MoWNb2S4Se4 (Pmm2)

MoWNb2S4Se4 was modelled from MoVS2Se2 (Amm2; itself a constructed crystal) by replacing V by Nb, then replacing 50% of the Mo by W in an ordered pattern.

The DFT code relaxed the cell in r2SCAN+D3(BJ), with the DFT code's soft PAW datasets, plane waves to 500 eV, Gaussian smearing of 0.1 eV. A copy was also relaxed with the hybrid HSE06+D3(BJ) and rVV10.

Computing times, on virtual CPUs of a shared Intel Xeon server
Method | k-points | One run
r2SCAN+D3(BJ) | 9×5×2 | 3.2 min on 2 CPUs
rVV10 | 9×5×2 | 4.3 min on 2 CPUs
r2SCAN | 9×5×2 | 5.8 min on 2 CPUs
HSE03 | 9×5×2 | 5 min on 4 CPUs
HSE06+D3(BJ) | 9×5×2 | 4.9 min on 4 CPUs
One run is the wall time to compute the 12-atom cell from scratch, at fixed geometry with those k-points, plus any analysis of its bands, orbitals and charges, which differs between methods.

The formation energy's elemental references include the S8 molecule. HSE06+D3(BJ): In tests on layered crystals, this functional made a layer's own lattice about 1% too small, and put the layers about 3% too close. HSE06+D3(BJ) tends to make a metal's bands too wide and its moments too large, so a GGA is often nearer to measurement. The density of states is a broadened average over interpolated bands, and can be 20% or more from the value at the Fermi level itself.

Property | Method and value
Formation energy (eV/atom) | r2SCAN+D3(BJ) gives −0.990, HSE06+D3(BJ) gives −0.986, rVV10 gives −0.855
Volume per atom (Å³) | r2SCAN+D3(BJ) gives 19.95, HSE06+D3(BJ) gives 18.52, rVV10 gives 20.68
Density of states within 0.4 eV of E_F (states/eV per atom) | r2SCAN+D3(BJ) gives 0.44, HSE06+D3(BJ) gives 0.33, rVV10 gives 0.51

It has no band gap in r2SCAN+D3(BJ). It has none in HSE03 or HSE06+D3(BJ) either.

At 0 K, r2SCAN+D3(BJ) finds no imaginary vibration at the zone centre, though rVV10 finds it unstable, with imaginary vibration at the zone centre (down to 81i cm⁻¹).

The crystal is orthorhombic, Pmm2 (No. 25), with a = 3.318 Å, b = 12.558 Å, c = 5.747 Å. Its sites are S 2g (0, 0.1253, 0.638), 2h (1/2, 0.1225, 0.141); Nb 1a (0, 0, 0.966), 1c (1/2, 0, 0.479); Se 2g (0, 0.3683, 0.972), 2h (1/2, 0.3687, 0.472); W 1b (0, 1/2, 0.640); Mo 1d (1/2, 1/2, 0.138).